Relaxed crystal structures

NH4I (P4/nmm), relaxed in r2SCAN+D4:
{"group": "P4/nmm", "origin": 2, "cell": {"a": 6.103, "c": 4.361}, "sites": [["N", "2a", 0.75, 0.25, 0], ["H", "8i", 0.25, 0.6118, 0.1362], ["I", "2c", 0.25, 0.25, 0.4635]]}

HCN (Imm2), relaxed in r2SCAN+D4:
{"group": "Imm2", "cell": {"a": 3.886, "b": 4.682, "c": 4.275}, "sites": [["H", "2a", 0, 0, 0.7465], ["C", "2a", 0, 0, -0.0003], ["N", "2a", 0, 0, 0.2683]]}

(H3O)NO3 (R3), relaxed in r2SCAN+D4:
{"group": "R3", "cell": {"a": 5.455, "c": 8.454}, "sites": [["N", "3a", 0, 0, 0], ["O", "3a", 0, 0, 0.3778], ["O", "9b", 0.2614, 0.1688, 0.0005], ["H", "9b", 0.3107, 0.4747, 0.02]]}

NH3OF4 (R3), relaxed in r2SCAN+D4:
{"group": "R3", "cell": {"a": 6.725, "c": 9.012}, "sites": [["F", "3a", 0, 0, 0], ["N", "3a", 0, 0, 0.3518], ["O", "3a", 0, 0, 0.4711], ["F", "9b", 0.3439, -0.0031, -0.0512], ["H", "9b", 0.2003, -0.0011, -0.0287]]}

(NF4)(HF2) (I-4m2), relaxed in r2SCAN+D4:
{"group": "I-4m2", "cell": {"a": 4.835, "c": 8.633}, "sites": [["N", "2a", 0, 0, 0], ["H", "2b", 0, 0, 0.5], ["F", "4e", 0, 0, 0.3687], ["F", "8i", 0.2214, 0, 0.0875]]}

(HF)(NF3) (P21), relaxed in r2SCAN+D4:
{"group": "P2_1", "cell": {"a": 6.517, "b": 4.144, "c": 6.366, "beta": 119.41}, "sites": [["N", "2a", 0.353, 0.117, 0.7108], ["F", "2a", 0.3403, -0.2063, 0.7556], ["F", "2a", 0.1821, 0.141, 0.4712], ["F", "2a", 0.5574, 0.1263, 0.6953], ["F", "2a", 0.0655, 0.1325, -0.0479], ["H", "2a", 0.014, 0.3341, -0.0107]]}

(HF)3(NF3) (R3), relaxed in r2SCAN+D4:
{"group": "R3", "cell": {"a": 8.972, "c": 5.716}, "sites": [["N", "3a", 0, 0, 0.103], ["F", "9b", 0.1536, 0.1129, -0.0049], ["F", "9b", 0.444, 0.0604, -0.1254], ["H", "9b", 0.3741, 0.055, -0.2591]]}

(HF)3(NF3) (P1), relaxed in r2SCAN+D4:
{"group": "P1", "cell": {"a": 3.901, "b": 5.58, "c": 6.516, "alpha": 65.12, "beta": 88.12, "gamma": 73.14}, "sites": [["N", "1a", 0, 0, 0], ["H", "1a", 0.3913, 0.4694, 0.6092], ["H", "1a", 0.6823, 0.1904, 0.4917], ["H", "1a", 0.9113, 0.7668, 0.5806], ["F", "1a", 0.1996, 0.0394, 0.1472], ["F", "1a", 0.2167, 0.5319, 0.7003], ["F", "1a", 0.2528, 0.9476, 0.8572], ["F", "1a", 0.6626, 0.3737, 0.4799], ["F", "1a", 0.6924, 0.9219, 0.5081], ["F", "1a", 0.9781, 0.7378, 0.1329]]}

(HF)3(NF3) (R3), relaxed in r2SCAN+D4:
{"group": "R3", "cell": {"a": 4.685, "c": 18.046}, "sites": [["N", "3a", 0, 0, 0.0375], ["F", "9b", 0.263, -0.0025, 0.0036], ["F", "9b", -0.3244, 0.0071, 0.5186], ["H", "9b", -0.1231, 0.2083, 0.5194]]}

(NO2)H3F4 (R3), relaxed in r2SCAN+D4:
{"group": "R3", "cell": {"a": 7.019, "c": 8.764}, "sites": [["F", "3a", 0, 0, 0], ["N", "3a", 0, 0, 0.4739], ["O", "3a", 0, 0, 0.6014], ["O", "3a", 0, 0, 0.3468], ["F", "9b", 0.2906, -0.011, 0.1297], ["H", "9b", 0.1755, -0.0067, 0.067]]}

(HF)3(NF3) (P1), relaxed in HSE06+D3:
{"group": "P1", "cell": {"a": 4.018, "b": 5.773, "c": 7.333, "alpha": 63.57, "beta": 85.21, "gamma": 69.53}, "sites": [["N", "1a", 0, 0, 0], ["H", "1a", 0.3404, 0.5039, 0.6033], ["H", "1a", 0.6389, 0.2315, 0.488], ["H", "1a", 0.8515, 0.8196, 0.5528], ["F", "1a", 0.1589, 0.0696, 0.1145], ["F", "1a", 0.153, 0.5769, 0.6751], ["F", "1a", 0.2641, 0.9359, 0.8828], ["F", "1a", 0.6314, 0.3955, 0.4962], ["F", "1a", 0.6462, 0.9822, 0.4789], ["F", "1a", 1, 0.746, 0.137]]}

(HF)3(NF3) (P21), relaxed in r2SCAN+D4:
{"group": "P2_1", "cell": {"a": 5.563, "b": 4.137, "c": 9.925, "beta": 104.17}, "sites": [["N", "2a", 0.123, -0.037, 0.4016], ["F", "2a", 0.2491, 0.0868, 0.3095], ["F", "2a", 0.3125, -0.1799, 0.4997], ["F", "2a", 0.008, -0.304, 0.3298], ["F", "2a", 0.1139, 0.1697, -0.0043], ["F", "2a", 0.6921, 0.1678, 0.1786], ["F", "2a", 0.4564, 0.6662, 0.1327], ["H", "2a", 0.0245, 0.3703, -0.0013], ["H", "2a", 0.5997, 0.3689, 0.1589], ["H", "2a", 0.5491, 0.8675, 0.1495]]}

(HF)3(NF3) (R-3), relaxed in r2SCAN+D4:
{"group": "R-3", "cell": {"a": 7.053, "c": 16.334}, "sites": [["N", "6c", 0, 0, 0.1436], ["F", "18f", 0.1432, -0.0521, 0.181], ["F", "18f", 0.383, 0.1154, -0.0128], ["H", "18f", 0.3392, 0.2239, -0.0033]]}
